Relaxed structures: MgSnAt4

One point defect at a time was put into a sheet of MgSnAt4: At vacancy (next to 1 Mg and 2 Sn); Sn vacancy. The perfect cell has 36 atoms. Its lattice was held, and the atoms relaxed.

A sheet of MgSnAt4, relaxed in r2SCAN:
36
Lattice="7.8655 -13.2988 0 7.8655 13.2988 0 0 0 16.7532" pbc="T T F"
At 10.296 -8.866 6.516
At 10.296 -4.433 6.516
At 2.43 0 6.516
At 10.296 0 6.516
At 10.296 4.433 6.516
At 10.296 8.866 6.516
At 6.673 -11.082 6.613
At 6.673 -6.649 6.613
At 6.673 -2.216 6.613
At 6.673 2.216 6.613
At 6.673 6.649 6.613
At 6.673 11.082 6.613
Mg 7.865 -8.866 8.377
Sn 3.933 -6.649 8.377
Mg 7.865 -4.433 8.377
Sn 3.933 -2.216 8.377
Sn 11.798 -2.216 8.377
Mg 0 0 8.377
Mg 7.865 0 8.377
Sn 3.933 2.216 8.377
Sn 11.798 2.216 8.377
Mg 7.865 4.433 8.377
Sn 3.933 6.649 8.377
Mg 7.865 8.866 8.377
At 9.058 -11.082 10.141
At 9.058 -6.649 10.141
At 9.058 -2.216 10.141
At 9.058 2.216 10.141
At 9.058 6.649 10.141
At 9.058 11.082 10.141
At 5.435 -8.866 10.237
At 5.435 -4.433 10.237
At 5.435 0 10.237
At 13.301 0 10.237
At 5.435 4.433 10.237
At 5.435 8.866 10.237

A sheet of MgSnAt4, relaxed in PBEsol:
36
Lattice="7.7315 -13.0726 0 7.7315 13.0726 0 0 0 16.7532" pbc="T T F"
At 10.121 -8.715 6.519
At 10.121 -4.358 6.519
At 2.389 0 6.519
At 10.121 0 6.519
At 10.121 4.358 6.519
At 10.121 8.715 6.519
At 6.563 -10.894 6.609
At 6.563 -6.536 6.609
At 6.563 -2.179 6.609
At 6.563 2.179 6.609
At 6.563 6.536 6.609
At 6.563 10.894 6.609
Mg 7.731 -8.715 8.377
Sn 3.866 -6.536 8.377
Mg 7.731 -4.358 8.377
Sn 3.866 -2.179 8.377
Sn 11.597 -2.179 8.377
Mg 0 0 8.377
Mg 7.731 0 8.377
Sn 3.866 2.179 8.377
Sn 11.597 2.179 8.377
Mg 7.731 4.358 8.377
Sn 3.866 6.536 8.377
Mg 7.731 8.715 8.377
At 8.9 -10.894 10.144
At 8.9 -6.536 10.144
At 8.9 -2.179 10.144
At 8.9 2.179 10.144
At 8.9 6.536 10.144
At 8.9 10.894 10.144
At 5.342 -8.715 10.235
At 5.342 -4.358 10.235
At 5.342 0 10.235
At 13.074 0 10.235
At 5.342 4.358 10.235
At 5.342 8.715 10.235

A neutral At vacancy (next to 1 Mg and 2 Sn) in a sheet of MgSnAt4, 36-atom cell, spin-polarized, relaxed in r2SCAN:
35
Lattice="7.8655 -13.2988 0 7.8655 13.2988 0 0 0 16.7532" pbc="T T F"
At 10.583 0 6.305
At 2.313 0 6.368
At 6.652 -11.05 6.625
At 10.324 -8.945 6.629
At 6.643 -6.613 6.647
At 10.281 -4.473 6.575
At 6.648 -2.127 6.591
At 6.648 2.127 6.591
At 10.281 4.473 6.575
At 6.643 6.613 6.647
At 10.324 8.945 6.629
At 6.652 11.05 6.625
Mg 8.237 0 7.982
Mg 7.889 -8.827 8.404
Sn 3.899 -6.532 8.428
Mg 7.81 -4.396 8.389
Sn 11.836 -2.272 8.391
Mg 15.657 0 8.387
Sn 11.836 2.272 8.391
Mg 7.81 4.396 8.389
Sn 3.899 6.532 8.428
Mg 7.889 8.827 8.404
Sn 3.954 -1.717 8.484
Sn 3.954 1.717 8.484
At 9.072 -11.142 10.124
At 8.961 -2.09 10.053
At 8.961 2.09 10.053
At 9.072 11.142 10.124
At 9.01 -6.611 10.188
At 5.383 -4.248 10.212
At 13.275 0 10.244
At 5.383 4.248 10.212
At 9.01 6.611 10.188
At 5.461 -8.872 10.253
At 5.461 8.872 10.253

A neutral At vacancy (next to 1 Mg and 2 Sn) in a sheet of MgSnAt4, 36-atom cell, spin-polarized, relaxed in PBEsol:
35
Lattice="7.7315 -13.0726 0 7.7315 13.0726 0 0 0 16.7532" pbc="T T F"
At 10.404 0 6.331
At 2.259 0 6.372
At 6.535 -10.861 6.631
At 10.175 -8.827 6.645
At 6.54 -6.524 6.643
At 10.107 -4.402 6.57
At 6.529 -2.113 6.58
At 6.529 2.113 6.58
At 10.107 4.402 6.57
At 6.54 6.524 6.643
At 10.175 8.827 6.645
At 6.535 10.861 6.631
Mg 8.055 0 8.006
Mg 7.761 -8.692 8.408
Sn 3.845 -6.442 8.429
Mg 7.679 -4.332 8.379
Sn 11.617 -2.223 8.399
Mg 15.405 0 8.379
Sn 11.617 2.223 8.399
Mg 7.679 4.332 8.379
Sn 3.845 6.442 8.429
Mg 7.761 8.692 8.408
Sn 3.897 -1.721 8.469
Sn 3.897 1.721 8.469
At 8.915 -10.945 10.129
At 8.796 -2.057 10.055
At 8.796 2.057 10.055
At 8.915 10.945 10.129
At 8.86 -6.491 10.181
At 5.285 -4.171 10.2
At 13.047 0 10.242
At 5.285 4.171 10.2
At 8.86 6.491 10.181
At 5.366 -8.708 10.255
At 5.366 8.708 10.255

A neutral Sn vacancy in a sheet of MgSnAt4, 36-atom cell, relaxed in r2SCAN:
35
Lattice="7.8655 -13.2988 0 7.8655 13.2988 0 0 0 16.7532" pbc="T T F"
At 10.273 -4.487 6.547
At 6.765 2.216 6.541
At 10.273 8.92 6.547
At 6.684 -11.082 6.61
At 10.392 -8.909 6.649
At 6.6 -2.233 6.598
At 10.332 -0.062 6.554
At 2.527 0.043 6.649
At 10.332 4.495 6.554
At 6.6 6.666 6.598
At 6.686 -6.677 6.666
At 6.686 11.11 6.666
Mg 7.758 0.096 8.321
Mg 7.758 4.337 8.321
Mg 7.973 -8.962 8.432
Sn 3.933 -6.607 8.377
Mg 7.865 -4.433 8.377
Sn 11.798 -2.259 8.377
Sn 3.933 -2.033 8.377
Mg 0.108 0.096 8.432
Sn 11.798 2.216 8.377
Sn 3.933 6.466 8.377
Mg 7.865 8.866 8.377
At 9.045 -2.189 10.088
At 5.339 0.043 10.104
At 9.047 2.216 10.144
At 5.339 4.39 10.104
At 9.045 6.622 10.088
At 8.966 -11.082 10.212
At 5.399 -8.804 10.199
At 9.131 -6.633 10.155
At 5.458 -4.379 10.206
At 13.265 -0.062 10.199
At 5.458 8.812 10.206
At 9.131 11.065 10.155

A neutral Sn vacancy in a sheet of MgSnAt4, 36-atom cell, relaxed in PBEsol:
35
Lattice="7.7315 -13.0726 0 7.7315 13.0726 0 0 0 16.7532" pbc="T T F"
At 6.638 2.179 6.539
At 6.561 -10.894 6.612
At 10.109 -4.418 6.552
At 6.502 -2.197 6.599
At 10.142 -0.054 6.564
At 10.142 4.412 6.564
At 6.502 6.555 6.599
At 10.109 8.775 6.552
At 10.216 -8.796 6.651
At 6.574 -6.568 6.663
At 2.485 0.081 6.651
At 6.574 10.926 6.663
Mg 7.624 0.085 8.328
Mg 7.624 4.273 8.328
Mg 7.839 -8.8 8.425
Sn 3.866 -6.49 8.377
Mg 7.731 -4.358 8.377
Sn 11.597 -2.225 8.377
Sn 3.866 -2.004 8.377
Mg 0.108 0.085 8.425
Sn 11.597 2.179 8.377
Sn 3.866 6.361 8.377
Mg 7.731 8.715 8.377
At 8.889 -2.147 10.091
At 5.247 0.081 10.102
At 8.901 2.179 10.141
At 5.247 4.276 10.102
At 8.889 6.504 10.091
At 8.825 -10.894 10.215
At 5.321 -8.661 10.189
At 8.961 -6.518 10.154
At 5.353 -4.297 10.201
At 13.052 -0.054 10.189
At 5.353 8.655 10.201
At 8.961 10.875 10.154
